Relaxed crystal structures

Ba2MnF7 (Immm), relaxed in r2SCAN+U:
{"group": "Immm", "cell": {"a": 4.35, "b": 7.465, "c": 10.932}, "sites": [["Ba", "4i", 0, 0, 0.2651], ["Mn", "2b", 0, 0.5, 0.5], ["F", "2a", 0, 0, 0], ["F", "4j", 0.5, 0, 0.3624], ["F", "8l", 0, 0.329, 0.3761]]}

Ba2MnF7 (C2/c), relaxed in r2SCAN+U:
{"group": "I2/a", "cell": {"a": 13.78, "b": 10.797, "c": 8.42, "beta": 98.34}, "sites": [["Ba", "8f", 0.344, 0.5744, 0.3174], ["Ba", "8f", 0.1175, 0.3048, 0.0945], ["Mn", "8f", 0.9187, 0.0923, 0.2406], ["F", "8f", -0.0011, 0.1029, 0.0841], ["F", "8f", 0.8402, 0.9489, 0.1082], ["F", "8f", 0.0108, 0.982, 0.3487], ["F", "8f", 0.8359, 0.0675, 0.3912], ["F", "8f", 0.9888, 0.2497, 0.3331], ["F", "8f", 0.8245, 0.2007, 0.1285], ["F", "8f", 0.6914, 0.8522, 0.3226]]}

Ba2MnF7 (P21/c), relaxed in r2SCAN+U:
{"group": "P2_1/n", "cell": {"a": 5.891, "b": 12.033, "c": 8.546, "beta": 91.76}, "sites": [["Ba", "4e", 0.4991, 0.005, 0.2567], ["Ba", "4e", 0.0056, 0.1805, -0.0375], ["Mn", "4e", -0.0008, 0.1537, 0.387], ["F", "4e", 0.2482, -0.0009, -0.0034], ["F", "4e", 0.0131, 0.0135, 0.2969], ["F", "4e", -0.0037, 0.3039, 0.4389], ["F", "4e", 0.2629, 0.1972, 0.234], ["F", "4e", -0.2225, 0.1909, 0.2316], ["F", "4e", 0.2405, 0.1261, 0.5264], ["F", "4e", -0.3004, 0.1167, 0.5071]]}

Ba2MnF7 (I4cm), relaxed in r2SCAN+U:
{"group": "I4cm", "cell": {"a": 8.633, "c": 8.379}, "sites": [["Ba", "8c", 0.1678, 0.6678, 0], ["Mn", "4a", 0, 0, 0.2218], ["F", "4a", 0, 0, 0.4684], ["F", "8c", 0.1237, 0.6237, 0.4232], ["F", "16d", 0.0758, 0.2002, 0.2116]]}

Ba2MnF7 (P21/c), relaxed in r2SCAN+U:
{"group": "P2_1/c", "cell": {"a": 6.022, "b": 12.976, "c": 9.045, "beta": 96.35}, "sites": [["Ba", "4e", 0.7413, 0.2217, 0.0438], ["Ba", "4e", 0.7216, -0.0535, 0.3229], ["Mn", "4e", 0.214, 0.1205, 0.2936], ["F", "4e", 0.3806, 0.1807, 0.4561], ["F", "4e", 0.006, 0.0585, 0.1524], ["F", "4e", -0.0505, 0.1201, 0.4333], ["F", "4e", 0.4874, 0.0947, 0.1742], ["F", "4e", 0.1266, 0.2505, 0.2187], ["F", "4e", 0.2934, -0.0047, 0.3855], ["F", "4e", 0.393, -0.1782, 0.228]]}

Ba2MnF7 (P21), relaxed in r2SCAN+U:
{"group": "P2_1", "cell": {"a": 6.594, "b": 6.03, "c": 8.28, "beta": 77.02}, "sites": [["Ba", "2a", 0.0522, 0.76, 0.3362], ["Ba", "2a", 0.5636, 0.2395, 0.3038], ["Mn", "2a", 0.1718, 0.2927, 0.0505], ["F", "2a", 0.0347, 0.6247, 0.0129], ["F", "2a", 0.3014, 0.0268, 0.1321], ["F", "2a", 0.3509, 0.4814, 0.1235], ["F", "2a", -0.006, 0.3057, 0.263], ["F", "2a", 0.2953, 0.3176, -0.1742], ["F", "2a", 0.276, 0.0102, 0.4944], ["F", "2a", 0.2626, 0.5003, 0.4922]]}

Ba2MnF7 (C2/c), relaxed in r2SCAN+U:
{"group": "C2/c", "cell": {"a": 13.744, "b": 6.923, "c": 6.646, "beta": 91.94}, "sites": [["Ba", "8f", 0.1618, 0.2466, 0.2305], ["Mn", "4e", 0, 0.7833, 0.25], ["F", "4e", 0, 0.5015, 0.25], ["F", "8f", 0.0156, 0.1827, 0.476], ["F", "8f", 0.1315, 0.177, 0.7943], ["F", "8f", 0.2322, 0.4819, 0.4977]]}

Ba2MnF7 (C2/m), relaxed in r2SCAN+U:
{"group": "C2/m", "cell": {"a": 15.61, "b": 4.247, "c": 5.039, "beta": 108.44}, "sites": [["Ba", "4i", 0.1607, 0.5, 0.6723], ["Mn", "2a", 0, 0, 0], ["F", "2b", 0, 0.5, 0], ["F", "4i", 0.2668, 1, 0.7494], ["F", "4i", 0.0671, 0, 0.3742], ["F", "4i", 0.1089, 0, -0.0777]]}

Ba2MnF7 (P-1), relaxed in r2SCAN+U:
{"group": "P-1", "cell": {"a": 8.171, "b": 8.374, "c": 5.028, "alpha": 89.55, "beta": 106.97, "gamma": 104.96}, "sites": [["Ba", "2i", 0.3325, 0.3287, 0.7152], ["Ba", "2i", 0.3006, 0.8265, 0.6158], ["Mn", "1a", 0, 0, 0], ["Mn", "1c", 0, 0.5, 0], ["F", "2i", -0.0046, 0.2501, -0.1415], ["F", "2i", 0.1264, 0.0778, 0.3629], ["F", "2i", 0.1169, 0.4744, 0.3628], ["F", "2i", 0.2123, 0.0286, -0.0759], ["F", "2i", 0.2208, 0.5771, -0.06], ["F", "2i", 0.5232, 0.1211, 0.7483], ["F", "2i", 0.524, 0.6383, 0.7266]]}

Ba2MnF7 (P21/c), relaxed in r2SCAN+U:
{"group": "P2_1/c", "cell": {"a": 8.324, "b": 5.013, "c": 15.97, "beta": 105.19}, "sites": [["Ba", "4e", 0.3306, 0.5598, 0.1616], ["Ba", "4e", 0.8304, 0.4641, 0.1542], ["Mn", "2a", 0, 0, 0], ["Mn", "2b", 0.5, 0, 0], ["F", "4e", 0.2503, -0.1424, 0.0009], ["F", "4e", 0.0769, 0.3008, 0.064], ["F", "4e", 0.4912, 0.296, 0.0672], ["F", "4e", 0.022, -0.1797, 0.1034], ["F", "4e", 0.5835, -0.1853, 0.1019], ["F", "4e", 0.127, 0.5017, 0.2606], ["F", "4e", 0.6367, 0.5285, 0.2629]]}

Ba2MnF7 (C2/c), relaxed in r2SCAN+U:
{"group": "C2/c", "cell": {"a": 15.981, "b": 4.947, "c": 8.343, "beta": 106.35}, "sites": [["Ba", "8f", 0.1578, 0.4466, 0.3173], ["Mn", "4a", 0, 0, 0], ["F", "4e", 0, 0.1462, 0.25], ["F", "8f", 0.0597, 0.3083, 0.9769], ["F", "8f", 0.107, 0.1682, 0.5815], ["F", "8f", 0.2402, 0.0249, 0.8782]]}

Ba2GaF7 (C2/c), no spin, relaxed in r2SCAN+U:
{"group": "I2/a", "cell": {"a": 13.818, "b": 10.617, "c": 8.573, "beta": 99.8}, "sites": [["Ba", "8f", 0.3443, 0.5786, 0.3137], ["Ba", "8f", 0.1173, 0.31, 0.0873], ["Ga", "8f", 0.9181, 0.0918, 0.2319], ["F", "8f", -0.0007, 0.1071, 0.0787], ["F", "8f", 0.8472, 0.9567, 0.112], ["F", "8f", 0.0112, 0.9796, 0.3429], ["F", "8f", 0.8356, 0.0636, 0.3823], ["F", "8f", 0.9823, 0.2342, 0.3325], ["F", "8f", 0.8231, 0.2037, 0.1254], ["F", "8f", 0.6907, 0.8481, 0.3203]]}

Ba2GaF7 (C2/c), no spin, relaxed in r2SCAN+U:
{"group": "C2/c", "cell": {"a": 16.359, "b": 5.017, "c": 7.972, "beta": 104.79}, "sites": [["Ba", "8f", 0.1578, 0.4488, 0.3198], ["Ga", "4a", 0, 0, 0], ["F", "4e", 0, 0.1009, 0.25], ["F", "8f", 0.0625, 0.3021, 0.9893], ["F", "8f", 0.1014, 0.1811, 0.5766], ["F", "8f", 0.2377, 0.02, 0.8757]]}

Ba2MnF7 (Cc), relaxed in r2SCAN+U:
{"group": "Cc", "cell": {"a": 11.419, "b": 9.247, "c": 7.407, "beta": 127.52}, "sites": [["Ba", "4a", 0, 0.123, 0], ["Ba", "4a", 0.1994, 0.332, 0.6519], ["Mn", "4a", 0.3771, 0.0026, 0.5511], ["F", "4a", 0.0077, 0.1409, 0.3772], ["F", "4a", 0.0578, 0.4082, 0.1747], ["F", "4a", 0.1943, 0.0887, 0.9034], ["F", "4a", 0.2814, 0.1747, 0.3858], ["F", "4a", 0.3184, 0.4591, 0.0457], ["F", "4a", 0.3787, 0.0924, 0.8027], ["F", "4a", 0.479, 0.1614, 0.2223]]}
